Crystal record: SrHSI (P63mc)

This crystal was derived from SrHSBr (P63mc; itself a constructed crystal) by replacing Br by I.

The geometry is from HSE06 (our DFT code, 420 eV cutoff) under symmetry constraints. Single-point runs followed with RPA@r2SCAN (VASP). Values from r2SCAN (our DFT code) follow a separate relaxation.

Computing times, on virtual CPUs of a shared Intel Xeon server
Method | k-points | One run
HSE06 (our DFT code) | 6×6×2 | 3 min on 2 CPUs
r2SCAN (our DFT code) | 6×6×2 | 87 s on 1 CPU
TPSS (Quantum ESPRESSO) | 6×6×2 | not given
MN15 (VASP) | 4×4×1 | not given
RPA@r2SCAN (VASP) | n/a | not given
HSE06+BSE (VASP) | 6×6×2 | not given
One run is the wall time to compute the 8-atom cell from scratch, at fixed geometry with those k-points, plus any analysis of its bands, orbitals and charges, which differs between methods. The time of a method with +BSE in its name includes its semilocal bands and screening, but not the run whose gap it borrows. The RPA's time for a cell covers about twenty starts of its program, on the primitive cell and several k-meshes, which count as one run.

Spin-orbit coupling is left out of the properties listed below, though the crystal holds I. The formation energy's elemental references include the I2 molecule and the S8 molecule. The RPA's numerical error is about 5 meV per atom in a crystal with a clear gap and 15 in one without, or at times three times that, so it doesn't resolve smaller differences.

The crystal is hexagonal (P63mc). Its primitive cell in fractional coordinates:
a, b, c = 4.882, 4.882, 11.944 Å; α, β, γ = 90°, 90°, 120°
H 0 0 0.2069
H 0 0 0.7069
S 0 0 0.0945
S 0 0 0.5945
I 0.3333 0.6667 0.3517
I 0.6667 0.3333 0.8517
Sr 0.3333 0.6667 0.0182
Sr 0.6667 0.3333 0.5182

Method | Band gap (eV) | Formation energy (eV/atom) | Volume per atom (Å³) | Harmonic-mean electron mass (m_e)
HSE06 | 4.99 | −1.412 | 30.81 | n/a
r2SCAN | 4.37 | −1.498 | 30.17 | 0.632
RPA@r2SCAN | n/a | −1.528 | n/a | n/a

In HSE06 the gap is direct. HLE16 in the program VASP disagrees on the harmonic-mean electron mass, giving 1.047 m_e. Local-orbital PBEsol in the program CP2K disagrees on the harmonic-mean electron mass, giving 0.306 m_e. PBEsol in the program VASP has no result, as it relaxes the parent to another structure. PBEsol+D3(BJ) in the program GPAW has no result, as it relaxes the parent to another structure. Excitons were added by the Bethe-Salpeter equation (HSE06+BSE, in VASP), on PBEsol bands moved rigidly to the gap of HSE06. In tests, such excitons' binding energies lay up to 35% above those of published calculations. The ions are held still. In a polar crystal their screening weakens the real binding, at times severalfold if it is well under 1 eV. The equation's k-mesh and limited bands can put its refractive index 5% off, or 10% near the absorption edge. HSE06's gap is often 1 to 3 eV too narrow in a wide-gap crystal, and about 1 eV in a thin film, which puts the excitons too low by as much, and an index up to 15% too high. In HSE06+BSE, the lowest direct exciton's binding energy is 0.69 eV and the mean refractive index at 589 nm is 2.10. The binding energy counts from the smallest direct gap, and that exciton is dark or weak.

At 0 K, HSE06 finds no imaginary vibration at the zone centre.